Relaxed structures from a DFT study of interstitial H in amorphous Ga-Zn oxide (Ga:Zn = 2:1)

They can include metastable forms and reference structures, such as a clean host or a free molecule. Learned potentials proposed many of the starting structures, and made any amorphous part.

A periodic cell (Ga48HO96Zn24, charge -1), relaxed in r2SCAN:
169
Lattice="12.835 0 0 0 12.835 0 0 0 12.835" pbc="T T T"
Ga 4.994 2.166 0.039
Ga 9.168 8.016 0.063
O 1.223 12.777 0.07
Ga 10.91 3.189 0.302
O 1.415 9.949 0.272
O 6.75 2.473 0.436
O 9.232 3.71 0.441
O 3.768 8.235 0.409
O 3.015 5.422 0.625
O 9.393 9.843 0.631
O 11.634 12.156 0.665
O 8.989 0.244 0.763
Ga 1.927 1.44 0.77
O 10.858 7.246 0.84
O 5.684 5.921 0.864
Ga 3.26 9.928 0.882
O 0.725 7.05 0.984
O 3.645 1.774 1.21
Ga 0.301 11.175 1.182
Ga 7.558 1.137 1.529
Ga 4.119 6.802 1.486
O 6.145 -0.001 1.616
O 8.545 7.03 1.553
Zn 1.636 5.558 1.924
O 12.053 9.775 1.934
Zn 10.619 0.37 2.034
O 11.12 2.485 2.02
Ga 6.897 6.589 2.071
Ga 0.102 8.202 2.266
Ga 10.255 10.005 2.274
O 1.092 1.684 2.459
O 0.058 4.773 2.565
Ga 10.159 6.912 2.602
O 5.56 7.803 2.585
O 3.673 10.533 2.593
O 1.092 11.627 2.827
O 8.133 2.178 2.898
Ga 12.696 3.007 2.857
O 5.004 3.831 2.868
Zn 9.572 3.451 3.028
O 9.874 11.613 3.02
Zn 5.033 12.022 2.978
Zn 3.766 2.315 3.081
O 3.172 6.313 3.081
O 1.577 8.653 3.299
Zn 6.778 3.486 3.395
O 11.879 7.268 3.436
O 9.617 8.653 3.379
O 10.248 5.253 3.514
O 7.291 5.434 3.469
Ga 0.588 0.317 3.712
Ga 2.182 10.341 3.704
O 11.604 0.566 3.892
O 4.466 0.768 3.942
Ga 4.084 4.932 3.985
Ga 5.666 8.994 3.967
O 6.162 10.771 4.032
O 2.753 3.626 4.182
Ga 12.137 5.627 4.258
Zn 2.063 7.264 4.542
O 12.578 3.203 4.698
Ga 10.141 12.023 4.783
O 7.097 8.058 4.874
Ga 8.746 8.936 4.98
O 9.596 3.118 5.106
O 0.999 5.658 5.091
Ga 6.798 6.191 5.068
O 6.643 2.773 5.225
O 4.335 8.993 5.216
O 1.368 0.632 5.309
Ga 1.369 3.818 5.341
O 5.001 5.864 5.311
Ga 5.434 1.358 5.381
Zn 11.186 1.941 5.388
O 8.677 10.763 5.356
Zn 9.676 4.982 5.547
O 2.182 10.629 5.466
Ga 6.954 11.335 5.624
O 9.482 0.618 5.821
Ga 8.219 2.032 5.874
O 6.826 0.299 6.023
O 11.311 5.835 6.008
O 11.391 11.495 6.029
Ga 2.908 0.67 6.317
O 7.979 5.547 6.311
Ga 3.972 10.497 6.304
O 4.073 2.118 6.409
O 2.49 7.304 6.427
Zn 4.402 7.46 6.419
O 4.282 12.311 6.361
O 9.58 8.428 6.488
O 12.576 8.612 6.618
Zn 0.209 12.567 6.769
Zn 1.441 9.348 6.904
Zn 11.024 9.759 6.871
O 5.975 10.533 7.047
O 11.946 1.36 7.102
O 1.795 3.893 7.116
Ga 1.95 5.763 7.338
Ga 11.998 7.002 7.257
Zn 10.344 12.771 7.496
O 8.061 2.85 7.664
Zn 9.024 7.274 7.849
O 1.938 0.46 7.909
Ga 7.471 4.624 7.882
O 3.037 10.05 7.856
Zn 5.825 12.43 7.939
Zn 4.697 2.975 8.026
O 5.521 7.471 7.957
H 10.843 3.924 8.079
O 0.46 11.097 8.121
O 5.677 4.592 8.306
Ga 11.374 2.517 8.443
O 0.496 6.297 8.359
Zn 6.045 9.234 8.504
O 10.416 10.949 8.531
Zn 1.714 2.414 8.586
O 10.835 7.549 8.595
Ga 2.286 11.57 8.706
O 7.803 12.491 8.659
O 5.949 1.499 8.832
O 9.997 1.289 8.898
O 3.017 5.964 8.853
O 8.219 5.966 8.915
Ga 7.904 1.522 9.042
Ga 4.838 6.103 8.985
O 4.177 12.196 9.296
O 3.416 2.467 9.47
O 7.762 9.611 9.546
Ga 12.048 11.079 9.492
Ga 8.765 11.152 9.463
O 0.047 2.724 9.575
Ga 4.49 1.077 9.958
Ga 1.416 6.469 10.024
Ga 11.316 7.912 10.292
O 5.18 9.336 10.408
O 12.091 12.636 10.4
O 2.03 10.954 10.45
O 12.28 9.546 10.559
Zn 8.17 6.497 10.743
O 2.167 8.04 10.696
Zn 3.992 10.893 10.737
Zn 10.107 0.845 10.793
O 8.377 1.973 10.803
O 4.96 6.377 10.806
O 1.58 4.821 10.876
O 12.59 6.831 11.034
O 9.512 11.802 11.036
Ga 0.244 3.49 11.218
O 9.803 7.544 11.21
Ga 6.862 9.409 11.208
Ga 1.219 9.517 11.246
Zn 4.017 7.988 11.317
O 7.335 4.808 11.406
O 5.001 0.798 11.674
O 11.55 1.916 11.943
O 4.569 3.716 11.917
Ga 5.684 5.226 12.018
O 7.422 7.89 12.027
Ga 12.434 0.249 12.093
Ga 7.984 3.224 12.062
Ga 2.81 4.246 12.109
O 7.109 10.954 12.17
O 1.575 2.828 12.432
O 12.03 4.498 12.443
O 4.12 11.036 12.616
Ga 8.815 11.461 12.692
Ga 12.211 6.354 12.779
Zn 5.664 12.097 12.757

A periodic cell (Ga48HO96Zn24, charge -1), relaxed in HSE06:
169
Lattice="12.835 0 0 0 12.835 0 0 0 12.835" pbc="T T T"
Ga 4.989 2.168 0.033
Ga 9.166 8.021 0.056
O 1.221 12.791 0.071
Ga 10.915 3.185 0.293
O 1.414 9.962 0.261
O 6.748 2.457 0.416
O 9.241 3.705 0.416
O 3.764 8.24 0.419
O 3.007 5.431 0.634
O 9.394 9.843 0.631
O 11.644 12.159 0.664
O 8.977 0.228 0.78
Ga 1.926 1.448 0.77
O 10.838 7.225 0.829
O 5.679 5.932 0.868
Ga 3.257 9.934 0.874
O 0.704 7.048 0.991
O 3.639 1.792 1.205
Ga 0.296 11.172 1.18
Ga 7.552 1.136 1.526
Ga 4.116 6.806 1.489
O 6.142 -0.001 1.617
O 8.533 7.05 1.552
Zn 1.63 5.573 1.941
O 12.045 9.77 1.919
Zn 10.619 0.358 2.037
O 11.124 2.491 2.011
Ga 6.893 6.597 2.071
Ga 0.093 8.204 2.267
Ga 10.252 10 2.275
O 1.092 1.685 2.456
O 0.045 4.764 2.551
Ga 10.142 6.914 2.59
O 5.561 7.807 2.588
O 3.646 10.545 2.582
O 1.071 11.623 2.828
O 8.129 2.195 2.874
Ga 12.695 3.005 2.856
O 5.005 3.833 2.874
Zn 9.584 3.446 3.022
O 9.889 11.602 3.032
Zn 5.032 12.02 2.98
Zn 3.769 2.321 3.084
O 3.182 6.316 3.083
O 1.557 8.651 3.307
Zn 6.777 3.49 3.398
O 11.854 7.279 3.418
O 9.609 8.655 3.377
O 10.243 5.262 3.512
O 7.296 5.438 3.457
Ga 0.586 0.321 3.707
Ga 2.165 10.338 3.691
O 11.607 0.568 3.887
O 4.474 0.774 3.94
Ga 4.092 4.938 3.985
Ga 5.669 8.982 3.978
O 6.15 10.758 4.034
O 2.767 3.639 4.202
Ga 12.115 5.645 4.233
Zn 2.059 7.261 4.55
O 12.603 3.176 4.693
Ga 10.12 12.016 4.792
O 7.105 8.05 4.87
O 0.969 5.667 5.029
Ga 8.745 8.935 4.978
O 9.608 3.111 5.1
Ga 6.82 6.184 5.059
O 6.656 2.745 5.217
O 4.349 8.983 5.232
O 1.375 0.594 5.303
Ga 1.364 3.859 5.328
O 5.032 5.854 5.298
O 8.657 10.758 5.343
Ga 5.439 1.345 5.381
Zn 11.197 1.933 5.382
O 2.186 10.609 5.45
Zn 9.694 4.971 5.553
Ga 6.935 11.322 5.625
O 9.466 0.615 5.817
Ga 8.232 2.042 5.876
O 6.81 0.277 6.035
O 11.318 5.847 6.006
O 11.369 11.498 6.036
Ga 2.912 0.662 6.31
O 7.988 5.535 6.306
Ga 3.962 10.485 6.303
O 4.269 12.293 6.346
O 4.086 2.097 6.415
O 2.526 7.218 6.415
Zn 4.423 7.437 6.417
O 9.567 8.438 6.491
O 12.572 8.614 6.631
Zn 0.203 12.581 6.766
Zn 1.39 9.435 6.915
Zn 11.011 9.757 6.873
O 11.933 1.359 7.105
O 1.793 3.905 7.103
O 5.97 10.531 7.054
Ga 12.024 6.995 7.26
Ga 1.988 5.746 7.386
Zn 10.327 12.778 7.498
O 8.062 2.85 7.662
O 1.943 0.465 7.902
Ga 7.477 4.627 7.88
Zn 9.051 7.263 7.852
O 3.019 10.066 7.851
Zn 5.832 12.433 7.928
Zn 4.714 2.966 8.029
O 5.521 7.467 7.972
H 10.849 3.927 8.08
O 0.458 11.113 8.119
O 5.688 4.594 8.307
Ga 11.38 2.516 8.45
O 0.521 6.304 8.368
Zn 6.046 9.232 8.511
O 10.415 10.953 8.544
Zn 1.722 2.416 8.584
O 10.856 7.536 8.594
Ga 2.293 11.588 8.706
O 7.821 12.499 8.659
O 5.955 1.492 8.838
O 10.004 1.3 8.905
O 3.035 5.956 8.895
O 8.233 5.957 8.913
Ga 7.906 1.524 9.041
Ga 4.855 6.1 9.001
O 4.175 12.202 9.293
O 3.426 2.461 9.464
Ga 12.048 11.08 9.492
Ga 8.766 11.16 9.472
O 0.053 2.734 9.576
O 7.756 9.631 9.556
Ga 4.495 1.075 9.956
Ga 1.418 6.477 10.043
Ga 11.321 7.909 10.291
O 5.181 9.336 10.416
O 2.027 10.956 10.439
O 12.092 12.623 10.41
O 12.288 9.542 10.543
Zn 8.182 6.485 10.746
O 2.166 8.046 10.709
Zn 3.987 10.89 10.728
Zn 10.1 0.848 10.796
O 8.373 1.982 10.794
O 4.978 6.38 10.816
O 1.583 4.83 10.891
O 12.59 6.836 11.043
O 9.499 11.81 11.045
Ga 0.252 3.502 11.215
O 9.807 7.553 11.205
Ga 6.861 9.414 11.21
Ga 1.219 9.524 11.24
Zn 4.021 7.984 11.327
O 7.331 4.806 11.418
O 4.988 0.802 11.674
O 11.545 1.906 11.944
O 4.561 3.726 11.934
Ga 5.684 5.227 12.028
O 7.434 7.897 12.015
Ga 12.437 0.25 12.094
Ga 7.982 3.222 12.057
Ga 2.805 4.253 12.128
O 7.107 10.951 12.18
O 1.573 2.836 12.434
O 12.025 4.495 12.429
O 4.123 11.027 12.606
Ga 8.807 11.458 12.698
Ga 12.202 6.349 12.78
Zn 5.659 12.097 12.759

A periodic cell (Ga48HO96Zn24, charge -1), relaxed in r2SCAN:
169
Lattice="12.835 0 0 0 12.835 0 0 0 12.835" pbc="T T T"
Ga 4.979 2.189 0.057
Ga 9.171 8.032 0.083
O 1.226 12.773 0.072
O 1.415 9.95 0.258
O 6.753 2.527 0.448
Ga 10.785 3.369 0.373
O 3.772 8.253 0.411
O 11.611 12.157 0.543
O 9.387 9.851 0.639
O 8.954 0.234 0.712
O 3.007 5.454 0.689
Ga 1.93 1.444 0.786
O 5.675 5.975 0.905
O 10.864 7.325 0.882
Ga 3.257 9.945 0.88
O 0.719 7.044 1.046
Ga 0.306 11.223 1.123
O 3.67 1.715 1.238
H 9.76 4.361 1.254
Ga 7.567 1.161 1.514
Ga 4.09 6.834 1.518
O 6.159 0.018 1.595
O 8.545 7.049 1.566
O 12.062 9.822 1.916
Zn 10.633 0.407 1.963
O 11.11 2.402 2.023
Zn 1.6 5.533 1.978
Ga 6.891 6.65 2.097
Ga 0.096 8.242 2.279
Ga 10.271 10.049 2.274
O 1.107 1.698 2.49
Ga 10.16 6.963 2.635
O 5.547 7.85 2.597
O 3.659 10.559 2.59
O 0.032 4.744 2.684
O 8.165 2.252 2.84
O 1.081 11.65 2.794
Ga 12.641 2.963 2.921
O 4.987 3.853 2.862
Zn 9.636 3.532 3.005
O 9.88 11.679 2.968
Zn 5.025 12.052 2.95
Zn 3.721 2.348 3.074
O 3.163 6.343 3.124
Zn 6.781 3.529 3.331
O 1.582 8.667 3.296
O 9.612 8.705 3.377
O 7.282 5.472 3.474
O 11.882 7.331 3.478
O 10.242 5.355 3.633
Ga 0.585 0.322 3.712
Ga 2.149 10.366 3.678
O 4.452 0.794 3.905
O 11.615 0.57 3.959
Ga 4.091 4.956 3.994
Ga 5.671 9.029 3.977
O 6.151 10.802 4.027
O 2.741 3.672 4.182
Ga 12.118 5.7 4.316
Zn 2.062 7.298 4.567
Ga 10.218 12.043 4.745
O 12.623 3.089 4.792
O 7.099 8.081 4.879
Ga 8.746 8.969 4.984
O 9.648 3.11 5.098
O 0.98 5.699 5.139
Ga 6.803 6.213 5.077
O 6.644 2.826 5.174
O 4.342 8.989 5.225
O 1.334 0.542 5.344
Ga 5.423 1.415 5.314
O 5.013 5.866 5.337
O 8.693 10.793 5.334
Ga 1.367 3.866 5.352
O 2.137 10.586 5.453
Zn 11.231 1.904 5.567
Zn 9.671 4.979 5.562
Ga 6.98 11.379 5.597
O 9.525 0.619 5.817
Ga 8.224 2.028 5.757
O 11.488 11.27 5.79
O 6.841 0.355 5.893
O 11.32 5.781 6.109
Ga 2.86 0.7 6.346
O 4.039 2.139 6.338
O 7.983 5.566 6.325
Ga 3.908 10.491 6.252
O 4.217 12.306 6.305
Zn 4.426 7.465 6.437
O 2.509 7.33 6.458
O 9.562 8.417 6.489
Zn 0.115 12.347 6.591
O 12.596 8.564 6.681
Zn 11.027 9.715 6.814
Zn 1.457 9.313 6.945
O 5.988 10.579 7.03
O 1.868 3.938 7.116
O 11.858 1.033 7.308
Ga 12.016 6.968 7.328
Ga 1.984 5.797 7.383
Zn 9.995 0.052 7.638
O 8.066 2.824 7.594
Zn 9.037 7.228 7.831
Zn 5.584 12.368 7.823
Zn 4.659 3.01 7.937
Ga 7.484 4.606 7.865
O 3.056 10.079 7.854
O 1.989 0.541 7.986
O 5.567 7.47 7.964
O 0.503 11.084 8.073
O 5.705 4.569 8.331
O 0.524 6.283 8.419
O 8.04 12.514 8.427
Zn 6.046 9.264 8.485
O 10.453 10.998 8.503
O 5.804 1.35 8.566
Zn 1.814 2.542 8.611
O 10.826 7.539 8.632
Ga 2.288 11.611 8.699
Ga 7.68 1.48 8.851
O 8.262 5.911 8.929
O 3.059 5.971 8.891
Ga 4.878 6.104 9.002
Ga 11.835 1.484 9.114
O 10.02 1.375 9.242
O 4.147 12.196 9.325
Ga 12.086 11.116 9.423
O 3.51 2.565 9.488
O 7.763 9.678 9.542
Ga 8.81 11.18 9.466
O 0.167 2.782 9.629
Ga 4.49 1.097 9.933
Ga 1.424 6.482 10.082
O 12.305 12.78 10.238
Ga 11.322 7.974 10.307
O 5.184 9.347 10.385
O 2.003 10.967 10.434
O 7.589 1.767 10.63
O 12.264 9.637 10.554
Zn 8.219 6.521 10.733
O 2.2 8.071 10.68
Zn 3.959 10.877 10.743
O 5.026 6.401 10.818
O 1.58 4.854 10.945
O 9.505 11.873 11.045
Zn 9.477 1.023 11.095
O 12.633 6.974 11.089
O 9.826 7.568 11.236
Ga 6.857 9.425 11.195
Ga 1.216 9.522 11.24
Zn 4.04 7.997 11.324
Ga 0.275 3.458 11.391
O 7.437 4.875 11.564
O 4.941 0.837 11.666
Ga 7.792 3.119 11.835
O 4.633 3.779 11.959
O 7.435 7.909 12.009
Ga 12.445 0.333 12.054
O 9.511 2.677 12.12
Ga 2.871 4.316 12.134
Ga 5.74 5.289 12.071
O 7.095 10.973 12.149
O 12.011 2.086 12.164
O 1.742 2.877 12.488
O 12.001 4.603 12.469
O 4.137 11.034 12.61
Ga 8.8 11.433 12.697
Zn 5.653 12.141 12.727
Ga 12.205 6.413 12.805

A periodic cell (Ga48HO96Zn24, charge -1), relaxed in HSE06:
169
Lattice="12.835 0 0 0 12.835 0 0 0 12.835" pbc="T T T"
Ga 4.975 2.188 0.048
Ga 9.169 8.039 0.079
O 1.228 12.786 0.075
O 1.413 9.963 0.247
O 6.746 2.514 0.436
Ga 10.795 3.363 0.37
O 3.771 8.261 0.419
O 11.624 12.168 0.54
O 9.387 9.853 0.639
O 8.941 0.213 0.748
O 3.004 5.469 0.691
Ga 1.929 1.452 0.79
O 5.672 5.987 0.905
O 10.85 7.311 0.874
Ga 3.252 9.954 0.869
O 0.696 7.039 1.045
Ga 0.299 11.221 1.12
O 3.666 1.733 1.231
H 9.784 4.382 1.242
Ga 7.559 1.162 1.515
Ga 4.091 6.841 1.52
O 6.15 0.024 1.597
O 8.537 7.062 1.564
O 12.054 9.815 1.896
Zn 10.629 0.399 1.965
O 11.123 2.403 2.021
Zn 1.597 5.55 1.982
Ga 6.889 6.655 2.095
Ga 0.085 8.242 2.272
Ga 10.268 10.042 2.274
O 1.106 1.693 2.493
Ga 10.15 6.96 2.624
O 5.554 7.855 2.6
O 3.631 10.576 2.576
O 0.036 4.736 2.687
O 8.162 2.271 2.819
O 1.053 11.643 2.796
Ga 12.648 2.961 2.925
O 4.993 3.86 2.87
Zn 9.649 3.525 2.996
O 9.901 11.666 2.98
Zn 5.023 12.051 2.956
Zn 3.735 2.356 3.075
O 3.174 6.347 3.124
Zn 6.784 3.538 3.338
O 1.565 8.663 3.292
O 9.61 8.701 3.376
O 7.285 5.48 3.468
O 11.866 7.332 3.462
O 10.241 5.357 3.629
Ga 0.578 0.321 3.711
Ga 2.13 10.361 3.662
O 4.46 0.8 3.906
O 11.614 0.572 3.965
Ga 4.097 4.963 3.994
Ga 5.682 9.021 3.985
O 6.142 10.795 4.031
O 2.756 3.683 4.197
Ga 12.108 5.711 4.301
Zn 2.059 7.295 4.565
O 12.649 3.071 4.792
Ga 10.207 12.041 4.752
O 7.111 8.076 4.876
Ga 8.751 8.97 4.982
O 9.657 3.105 5.101
O 0.963 5.707 5.11
Ga 6.817 6.213 5.073
O 6.658 2.799 5.166
O 4.362 8.982 5.235
O 1.341 0.504 5.336
Ga 5.43 1.405 5.317
Ga 1.368 3.893 5.342
O 5.031 5.865 5.328
O 8.678 10.79 5.322
O 2.141 10.552 5.436
Zn 11.239 1.902 5.565
Zn 9.681 4.972 5.56
Ga 6.969 11.369 5.602
O 9.513 0.618 5.818
Ga 8.236 2.034 5.765
O 11.471 11.272 5.799
O 6.824 0.336 5.915
O 11.324 5.789 6.104
Ga 3.896 10.478 6.244
Ga 2.859 0.691 6.337
O 4.049 2.118 6.345
O 7.988 5.557 6.321
O 4.2 12.287 6.288
Zn 4.434 7.452 6.435
O 2.52 7.298 6.452
O 9.553 8.427 6.494
Zn 0.102 12.349 6.593
O 12.591 8.56 6.7
Zn 11.025 9.712 6.82
Zn 1.444 9.327 6.94
O 5.987 10.58 7.038
O 1.873 3.954 7.105
O 11.859 1.036 7.312
Ga 12.027 6.958 7.331
Ga 2.003 5.796 7.407
Zn 9.995 0.069 7.648
O 8.058 2.825 7.595
Zn 9.055 7.22 7.834
O 3.045 10.086 7.846
Zn 5.554 12.372 7.802
Zn 4.669 3.002 7.943
Ga 7.487 4.61 7.865
O 1.992 0.54 7.975
O 5.561 7.47 7.976
O 0.499 11.092 8.076
O 5.708 4.573 8.322
O 0.537 6.284 8.423
O 8.069 12.533 8.44
Zn 6.048 9.263 8.491
O 10.456 11.003 8.523
O 5.799 1.338 8.574
Zn 1.82 2.546 8.599
O 10.837 7.519 8.634
Ga 2.283 11.615 8.693
Ga 7.664 1.482 8.846
O 8.266 5.904 8.928
O 3.068 5.973 8.908
Ga 4.886 6.102 9.011
Ga 11.851 1.486 9.117
O 10.045 1.4 9.241
O 4.135 12.198 9.322
Ga 12.09 11.118 9.428
O 3.512 2.554 9.481
Ga 8.815 11.191 9.474
O 0.18 2.78 9.629
O 7.759 9.702 9.551
Ga 4.483 1.089 9.933
Ga 1.421 6.482 10.093
O 12.305 12.779 10.244
Ga 11.324 7.97 10.306
O 5.186 9.343 10.394
O 1.998 10.957 10.421
O 12.268 9.631 10.545
O 7.601 1.801 10.612
Zn 8.235 6.503 10.742
O 2.196 8.067 10.692
Zn 3.953 10.869 10.729
O 5.033 6.394 10.823
O 1.583 4.857 10.953
Zn 9.475 1.039 11.07
O 12.629 6.974 11.09
O 9.486 11.888 11.057
O 9.831 7.571 11.236
Ga 6.859 9.431 11.198
Ga 1.213 9.521 11.236
Zn 4.042 7.989 11.331
Ga 0.278 3.462 11.387
O 7.434 4.872 11.581
O 4.946 0.839 11.66
Ga 7.798 3.12 11.846
O 4.622 3.785 11.972
O 7.449 7.918 11.998
Ga 12.455 0.341 12.054
O 12.012 2.09 12.149
Ga 5.737 5.285 12.079
O 9.501 2.655 12.155
Ga 2.863 4.321 12.151
O 7.092 10.967 12.163
O 1.732 2.888 12.5
O 11.996 4.601 12.453
O 4.133 11.032 12.596
Ga 8.792 11.435 12.704
Zn 5.648 12.137 12.734
Ga 12.191 6.408 12.799
